Relaxed structures from a DFT study of Zr in place of Hf at the 180° domain wall on (010) in polar orthorhombic (Pca21) HfO2

They can include metastable forms and reference structures, such as a clean host or a free molecule. Learned potentials proposed many of the starting structures, and made any amorphous part.

The defect with the wall at one place (Hf71O144Zr), relaxed in r2SCAN+rVV10:
216
Lattice="5.0761 5.1789 0 -5.0761 5.1789 0 -0.0003 0.0001 44.8924" pbc="T T T"
O -1.315 1.526 0.005
O 1.225 3.751 0.005
O -1.313 4.02 0.005
O 3.763 4.02 0.005
O -3.852 6.245 0.004
O 1.224 6.245 0.004
O -1.315 6.705 0.005
O 1.225 8.93 0.005
Hf 0.029 2.505 1.205
Hf -2.51 5.265 1.205
Hf 2.566 5.265 1.205
Hf 0.029 7.684 1.205
O 1.773 1.874 2.209
O -0.765 5.895 2.209
O 4.311 5.895 2.209
O 1.773 7.053 2.209
O -0.859 3.34 2.808
O -3.396 4.429 2.808
O 1.68 4.429 2.808
O -0.858 8.519 2.807
Hf -2.599 2.742 3.854
Hf 2.478 2.742 3.854
Hf -0.061 5.027 3.854
Hf -0.061 10.205 3.854
O -1.314 1.386 4.814
O -3.852 6.382 4.814
O 1.224 6.382 4.814
O -1.314 6.565 4.814
O 1.225 3.804 5.209
O -1.313 3.964 5.209
O 3.764 3.965 5.209
O 1.225 8.982 5.209
Hf -0.045 2.425 6.168
Hf -2.584 5.343 6.168
Hf 2.493 5.343 6.168
Hf -0.045 7.603 6.168
O 1.799 1.912 7.136
O -0.739 5.855 7.136
O 4.337 5.855 7.136
O 1.799 7.091 7.136
O -0.747 3.267 7.862
O -3.285 4.5 7.862
O 1.791 4.5 7.862
O -0.747 8.446 7.862
Hf -2.593 2.758 8.833
Hf 2.483 2.758 8.833
Hf -0.055 5.009 8.833
Hf -0.055 10.188 8.833
O -1.322 1.362 9.771
O -3.86 6.404 9.771
O 1.216 6.404 9.771
O -1.322 6.541 9.771
O 1.216 3.815 10.197
O -1.322 3.951 10.197
O 3.754 3.951 10.197
O 1.216 8.994 10.197
Hf -0.055 2.418 11.134
Hf -2.593 5.348 11.134
Hf 2.483 5.348 11.134
Hf -0.055 7.597 11.134
O 1.799 1.915 12.099
O -0.739 5.851 12.099
O 4.337 5.851 12.099
O 1.799 7.094 12.1
O -0.739 3.261 12.836
O -3.277 4.505 12.836
O 1.799 4.505 12.836
O -0.739 8.439 12.836
Hf -2.594 2.758 13.8
Hf 2.482 2.758 13.801
Hf -0.056 5.007 13.8
Hf -0.056 10.186 13.8
O -1.324 1.361 14.739
O -3.862 6.404 14.739
O 1.214 6.404 14.739
O -1.324 6.54 14.739
O 1.215 3.813 15.164
O -1.323 3.951 15.164
O 3.753 3.951 15.164
O 1.215 8.992 15.164
Hf -0.058 2.418 16.101
Hf -2.596 5.346 16.102
Hf 2.481 5.346 16.102
Hf -0.057 7.597 16.101
O 1.788 1.908 17.073
O -0.75 5.856 17.074
O 4.327 5.855 17.073
O 1.789 7.088 17.072
O -0.743 3.264 17.798
O -3.28 4.501 17.8
O 1.796 4.5 17.799
O -0.741 8.443 17.799
Hf -2.588 2.751 18.766
Hf 2.491 2.751 18.765
Hf -0.049 5.011 18.765
Hf -0.049 10.192 18.767
O -1.317 1.373 19.723
O -3.854 6.391 19.732
O 1.22 6.39 19.724
O -1.318 6.551 19.728
O 1.22 3.786 20.12
O -1.317 3.972 20.123
O 3.758 3.974 20.119
O 1.221 8.969 20.123
Hf -0.067 2.435 21.082
Hf -2.601 5.328 21.081
Hf 2.468 5.327 21.078
Hf -0.064 7.612 21.083
O -0.866 5.924 22.129
O 4.198 5.927 22.122
O 1.67 7.008 22.133
O 1.653 1.814 22.155
O -0.764 3.296 22.733
O -3.293 4.443 22.725
O 1.766 4.452 22.72
O -0.777 8.478 22.721
Hf -2.512 2.671 23.736
Hf 2.568 2.676 23.735
Hf 0.029 5.093 23.732
Zr 0.039 10.291 23.727
O 1.229 3.661 24.935
O -1.311 4.116 24.934
O 3.766 4.117 24.932
O 1.227 6.339 24.928
O -1.309 6.61 24.933
O 1.234 8.834 24.942
O -1.317 1.438 24.951
O -3.844 6.35 24.959
Hf -0.111 2.683 26.14
Hf -2.648 5.093 26.141
Hf 2.427 5.1 26.135
Hf -0.116 7.859 26.136
O -1.854 3.312 27.147
O 3.215 3.31 27.139
O 0.68 4.47 27.14
O 0.679 9.647 27.143
O 0.768 1.848 27.748
O -1.765 5.936 27.741
O 3.308 5.932 27.744
O 0.773 7.024 27.737
Hf -0.025 0.158 28.788
Hf -0.025 5.337 28.787
Hf -2.564 7.622 28.788
Hf 2.513 7.62 28.788
O 1.228 3.799 29.747
O -1.31 3.981 29.748
O 3.766 3.98 29.747
O 1.228 8.977 29.747
O -1.312 1.38 30.144
O -3.849 6.398 30.144
O 1.226 6.398 30.142
O -1.312 6.559 30.142
Hf -0.041 2.759 31.102
Hf -2.579 5.019 31.102
Hf 2.497 5.02 31.102
Hf -0.041 7.938 31.102
O -1.885 3.272 32.07
O 3.191 3.272 32.07
O 0.653 4.506 32.07
O 0.653 9.685 32.07
O 0.659 1.916 32.796
O -1.879 5.862 32.795
O 3.197 5.862 32.796
O 0.659 7.094 32.795
Hf -0.033 0.173 33.766
Hf -0.033 5.352 33.766
Hf -2.572 7.604 33.766
Hf 2.505 7.604 33.766
O 1.233 3.818 34.706
O -1.305 3.958 34.706
O 3.771 3.958 34.706
O 1.233 8.997 34.706
O -1.305 1.369 35.129
O -3.843 6.408 35.129
O 1.233 6.408 35.129
O -1.305 6.548 35.129
Hf -0.034 2.762 36.068
Hf -2.572 5.014 36.068
Hf 2.504 5.014 36.068
Hf -0.034 7.941 36.068
O -1.88 3.272 37.04
O 3.197 3.272 37.04
O 0.659 4.504 37.04
O 0.659 9.683 37.04
O 0.651 1.916 37.765
O -1.887 5.86 37.765
O 3.189 5.86 37.765
O 0.651 7.095 37.765
Hf -0.044 0.168 38.732
Hf -0.043 5.346 38.732
Hf -2.581 7.607 38.732
Hf 2.495 7.607 38.732
O 1.224 3.807 39.693
O -1.314 3.968 39.693
O 3.762 3.968 39.693
O 1.224 8.985 39.693
O -1.314 1.389 40.088
O -3.852 6.385 40.088
O 1.225 6.385 40.088
O -1.314 6.568 40.088
Hf -0.028 2.745 41.047
Hf -2.567 5.029 41.047
Hf 2.51 5.029 41.047
Hf -0.028 7.923 41.047
O -1.768 3.343 42.095
O -4.305 4.43 42.096
O 0.771 4.43 42.095
O -1.767 8.522 42.095
O 0.676 1.875 42.692
O -1.862 5.898 42.692
O 3.214 5.898 42.692
O 0.676 7.054 42.692
Hf 2.42 2.506 43.696
Hf -0.119 5.266 43.696
Hf 4.957 5.266 43.696
Hf 2.42 7.685 43.696

The defect with the wall at one place (Hf71O144Zr), relaxed in r2SCAN+rVV10:
216
Lattice="5.0761 5.1789 0 -5.0761 5.1789 0 -0.0003 0.0001 44.8924" pbc="T T T"
O -1.316 1.526 0.005
O 1.223 3.751 0.005
O -1.315 4.02 0.006
O 3.761 4.02 0.006
O -3.854 6.245 0.005
O 1.222 6.245 0.005
O -1.316 6.705 0.005
O 1.223 8.93 0.005
Hf 0.027 2.505 1.205
Hf -2.511 5.266 1.205
Hf 2.565 5.266 1.206
Hf 0.027 7.684 1.205
O 1.772 1.875 2.209
O -0.766 5.896 2.21
O 4.31 5.896 2.209
O 1.772 7.054 2.21
O -0.86 3.341 2.808
O -3.398 4.43 2.808
O 1.679 4.43 2.808
O -0.86 8.52 2.808
Hf -2.599 2.743 3.855
Hf 2.477 2.743 3.855
Hf -0.061 5.028 3.855
Hf -0.061 10.207 3.855
O -1.314 1.387 4.814
O -3.852 6.383 4.814
O 1.224 6.384 4.814
O -1.314 6.566 4.814
O 1.225 3.805 5.21
O -1.313 3.966 5.21
O 3.763 3.966 5.21
O 1.225 8.984 5.21
Hf -0.045 2.426 6.169
Hf -2.583 5.344 6.169
Hf 2.493 5.344 6.169
Hf -0.045 7.605 6.169
O 1.799 1.913 7.136
O -0.738 5.857 7.136
O 4.337 5.857 7.136
O 1.799 7.092 7.136
O -0.746 3.269 7.863
O -3.284 4.502 7.863
O 1.792 4.502 7.863
O -0.746 8.447 7.863
Hf -2.593 2.76 8.833
Hf 2.483 2.76 8.833
Hf -0.055 5.011 8.834
Hf -0.055 10.189 8.833
O -1.322 1.364 9.771
O -3.86 6.406 9.771
O 1.216 6.406 9.771
O -1.322 6.543 9.771
O 1.217 3.817 10.197
O -1.321 3.953 10.197
O 3.755 3.953 10.197
O 1.217 8.996 10.197
Hf -0.053 2.42 11.134
Hf -2.592 5.35 11.134
Hf 2.484 5.35 11.134
Hf -0.054 7.599 11.134
O 1.802 1.918 12.099
O -0.737 5.852 12.099
O 4.34 5.852 12.099
O 1.801 7.096 12.099
O -0.736 3.262 12.837
O -3.275 4.507 12.837
O 1.802 4.507 12.837
O -0.736 8.441 12.837
Hf -2.592 2.761 13.801
Hf 2.484 2.761 13.801
Hf -0.054 5.009 13.801
Hf -0.054 10.188 13.801
O -1.322 1.362 14.736
O -3.86 6.408 14.736
O 1.216 6.407 14.737
O -1.322 6.541 14.736
O 1.216 3.818 15.165
O -1.322 3.951 15.165
O 3.754 3.951 15.165
O 1.216 8.997 15.165
Hf -0.054 2.419 16.1
Hf -2.593 5.35 16.1
Hf 2.484 5.351 16.1
Hf -0.054 7.599 16.1
O 1.802 1.918 17.064
O -0.737 5.852 17.065
O 4.34 5.851 17.065
O 1.801 7.097 17.065
O -0.737 3.262 17.803
O -3.274 4.508 17.804
O 1.802 4.508 17.803
O -0.735 8.441 17.804
Hf -2.593 2.761 18.767
Hf 2.485 2.761 18.767
Hf -0.054 5.009 18.765
Hf -0.054 10.188 18.768
O -1.323 1.363 19.702
O -3.86 6.408 19.706
O 1.215 6.407 19.703
O -1.322 6.542 19.705
O 1.216 3.815 20.13
O -1.321 3.953 20.13
O 3.754 3.953 20.131
O 1.217 8.996 20.132
Hf -0.056 2.423 21.066
Hf -2.591 5.349 21.068
Hf 2.479 5.348 21.067
Hf -0.054 7.598 21.068
O 1.784 1.904 22.047
O -0.743 5.854 22.037
O 4.323 5.856 22.03
O 1.792 7.089 22.041
O -0.732 3.261 22.77
O -3.261 4.497 22.766
O 1.803 4.5 22.767
O -0.743 8.438 22.764
Hf -2.581 2.754 23.737
Hf 2.494 2.753 23.738
Hf -0.043 5.015 23.735
Zr -0.046 10.201 23.731
O -1.314 1.385 24.709
O -3.842 6.399 24.708
O 1.229 6.393 24.696
O -1.308 6.554 24.695
O 1.226 3.796 25.092
O -1.309 3.979 25.091
O 3.761 3.971 25.097
O 1.232 8.968 25.097
Hf -0.057 2.441 26.057
Hf -2.594 5.33 26.055
Hf 2.479 5.333 26.055
Hf -0.058 7.616 26.053
O 1.679 1.837 27.108
O -0.856 5.931 27.1
O 4.217 5.932 27.104
O 1.678 7.016 27.104
O -0.766 3.309 27.699
O -3.302 4.462 27.7
O 1.773 4.462 27.699
O -0.763 8.486 27.699
Hf -2.508 2.675 28.704
Hf 2.569 2.677 28.704
Hf 0.031 5.096 28.704
Hf 0.032 10.274 28.703
O -1.312 1.431 29.905
O 1.226 3.656 29.905
O -1.312 4.116 29.905
O 3.765 4.116 29.905
O -3.85 6.34 29.906
O 1.227 6.34 29.904
O -1.311 6.61 29.904
O 1.227 8.834 29.905
Hf -0.116 2.676 31.105
Hf -2.654 5.095 31.105
Hf 2.422 5.095 31.105
Hf -0.116 7.855 31.105
O -1.859 3.308 32.111
O 3.217 3.308 32.11
O 0.679 4.463 32.111
O 0.679 9.642 32.111
O 0.77 1.84 32.707
O -1.767 5.932 32.707
O 3.309 5.932 32.707
O 0.771 7.018 32.706
Hf -0.029 0.153 33.754
Hf -0.029 5.332 33.754
Hf -2.568 7.618 33.754
Hf 2.509 7.618 33.754
O 1.224 3.793 34.716
O -1.314 3.978 34.717
O 3.762 3.978 34.716
O 1.224 8.972 34.716
O -1.316 1.379 35.108
O -3.854 6.392 35.108
O 1.222 6.393 35.108
O -1.316 6.558 35.108
Hf -0.044 2.754 36.07
Hf -2.582 5.018 36.07
Hf 2.494 5.018 36.07
Hf -0.044 7.932 36.07
O -1.879 3.275 37.045
O 3.197 3.275 37.045
O 0.659 4.497 37.045
O 0.659 9.676 37.045
O 0.658 1.908 37.758
O -1.88 5.864 37.758
O 3.196 5.864 37.758
O 0.658 7.087 37.758
Hf -0.045 0.164 38.732
Hf -0.045 5.343 38.732
Hf -2.583 7.607 38.732
Hf 2.493 7.607 38.732
O 1.221 3.803 39.694
O -1.317 3.969 39.694
O 3.759 3.968 39.695
O 1.221 8.982 39.695
O -1.316 1.389 40.086
O -3.854 6.382 40.086
O 1.222 6.382 40.086
O -1.316 6.568 40.086
Hf -0.031 2.743 41.048
Hf -2.569 5.029 41.048
Hf 2.507 5.029 41.048
Hf -0.031 7.921 41.048
O -1.77 3.342 42.096
O -4.307 4.428 42.096
O 0.769 4.428 42.096
O -1.769 8.521 42.096
O 0.675 1.874 42.692
O -1.863 5.897 42.692
O 3.213 5.897 42.692
O 0.675 7.052 42.692
Hf 2.418 2.506 43.697
Hf -0.12 5.266 43.697
Hf 4.956 5.265 43.697
Hf 2.418 7.685 43.696
